Relaxed structures: Ru(0001) on LaOBr(001) (matlockite structure)

The metal film is strained to fit the substrate, and the learned potential PET-MAD placed it. DFT then relaxed the substrate's upper half and the film's two nearest planes, with the rest of the film rigid.

The substrate's slab alone (24 Br, 24 La and 24 O atoms), relaxed in r2SCAN+rVV10:
72
Lattice="4.1434 8.2869 0 -8.2869 8.2869 0 0 0 33.0024" pbc="T T F"
Br -2.073 4.141 5.5
Br 2.07 4.141 5.5
Br -6.217 8.285 5.5
Br -2.073 8.285 5.5
Br 2.07 8.285 5.5
Br -2.073 12.428 5.5
La -0.002 2.07 7.087
La -4.145 6.213 7.087
La -0.002 6.213 7.087
La -4.145 10.357 7.087
La -0.002 10.357 7.087
La -4.145 14.5 7.087
O -0.002 4.142 8.278
O -2.074 6.213 8.278
O 2.07 6.213 8.278
O -4.146 8.285 8.278
O -0.002 8.285 8.278
O 4.141 8.285 8.278
O -6.217 10.357 8.278
O -2.074 10.357 8.278
O 2.07 10.357 8.278
O -4.146 12.429 8.278
O -0.002 12.429 8.278
O -2.074 14.5 8.278
La -2.074 4.142 9.472
La 2.07 4.142 9.472
La -6.217 8.285 9.472
La -2.074 8.285 9.472
La 2.07 8.285 9.472
La -2.074 12.429 9.472
Br 0 2.072 10.97
Br -4.143 6.215 10.97
Br 0 6.215 10.97
Br -4.143 10.359 10.97
Br 0 10.359 10.97
Br -4.143 14.502 10.97
Br -2.072 4.143 13.006
Br 2.072 4.143 13.006
Br -6.215 8.287 13.006
Br -2.072 8.287 13.006
Br 2.072 8.287 13.006
Br -2.072 12.43 13.006
La -0.002 2.07 14.503
La -4.145 6.213 14.503
La -0.002 6.213 14.503
La -4.145 10.357 14.503
La -0.002 10.357 14.503
La -4.145 14.5 14.503
O -0.002 4.141 15.696
O -2.074 6.213 15.696
O 2.069 6.213 15.696
O -4.146 8.285 15.696
O -0.002 8.285 15.696
O 4.141 8.285 15.696
O -6.218 10.357 15.696
O -2.074 10.357 15.696
O 2.069 10.357 15.696
O -4.146 12.428 15.696
O -0.002 12.428 15.696
O -2.074 14.5 15.696
La -2.074 4.141 16.887
La 2.069 4.141 16.887
La -6.218 8.285 16.887
La -2.074 8.285 16.887
La 2.069 8.285 16.887
La -2.074 12.428 16.887
Br -0.002 2.07 18.474
Br -4.146 6.213 18.474
Br -0.002 6.213 18.474
Br -4.146 10.356 18.474
Br -0.002 10.356 18.474
Br -4.146 14.5 18.474

The strained film alone (68 Ru atoms), relaxed in r2SCAN+rVV10:
68
Lattice="4.1434 8.2869 0 -8.2869 8.2869 0 0 0 33.0024" pbc="T T F"
Ru 0.893 2.155 20.787
Ru -1.788 2.642 20.787
Ru -0.082 4.592 20.787
Ru -2.763 5.079 20.787
Ru -5.444 5.567 20.787
Ru 1.624 6.542 20.787
Ru -1.057 7.029 20.787
Ru -3.738 7.517 20.787
Ru -6.419 8.004 20.787
Ru 3.33 8.492 20.787
Ru 0.649 8.979 20.787
Ru -2.032 9.467 20.787
Ru -4.713 9.954 20.787
Ru -0.326 11.416 20.787
Ru -3.007 11.904 20.787
Ru -5.688 12.391 20.787
Ru -3.982 14.341 20.787
Ru -0.573 1.699 22.868
Ru 1.133 3.649 22.868
Ru -1.548 4.136 22.868
Ru -4.229 4.624 22.868
Ru 0.158 6.086 22.868
Ru -2.523 6.574 22.868
Ru -5.204 7.061 22.868
Ru 1.864 8.036 22.868
Ru -0.817 8.524 22.868
Ru -3.498 9.011 22.868
Ru -6.179 9.498 22.868
Ru 0.889 10.473 22.868
Ru -1.792 10.961 22.868
Ru -4.473 11.448 22.868
Ru -2.767 13.398 22.868
Ru -5.448 13.886 22.868
Ru -3.742 15.835 22.868
Ru 0.891 2.152 25.018
Ru -1.79 2.639 25.018
Ru -0.084 4.589 25.018
Ru -2.765 5.077 25.018
Ru -5.446 5.564 25.018
Ru 1.622 6.539 25.018
Ru -1.059 7.027 25.018
Ru -3.74 7.514 25.018
Ru -6.421 8.002 25.018
Ru 3.328 8.489 25.018
Ru 0.647 8.976 25.018
Ru -2.034 9.464 25.018
Ru -4.715 9.951 25.018
Ru -0.328 11.414 25.018
Ru -3.009 11.901 25.018
Ru -5.69 12.389 25.018
Ru -3.984 14.339 25.018
Ru -0.571 1.665 27.146
Ru 1.135 3.614 27.146
Ru -1.546 4.102 27.146
Ru -4.227 4.589 27.146
Ru 0.16 6.052 27.146
Ru -2.521 6.539 27.146
Ru -5.202 7.027 27.146
Ru 1.866 8.002 27.146
Ru -0.815 8.489 27.146
Ru -3.496 8.977 27.146
Ru -6.177 9.464 27.146
Ru 0.891 10.439 27.146
Ru -1.79 10.926 27.146
Ru -4.471 11.414 27.146
Ru -2.765 13.364 27.146
Ru -5.446 13.851 27.146
Ru -3.74 15.801 27.146
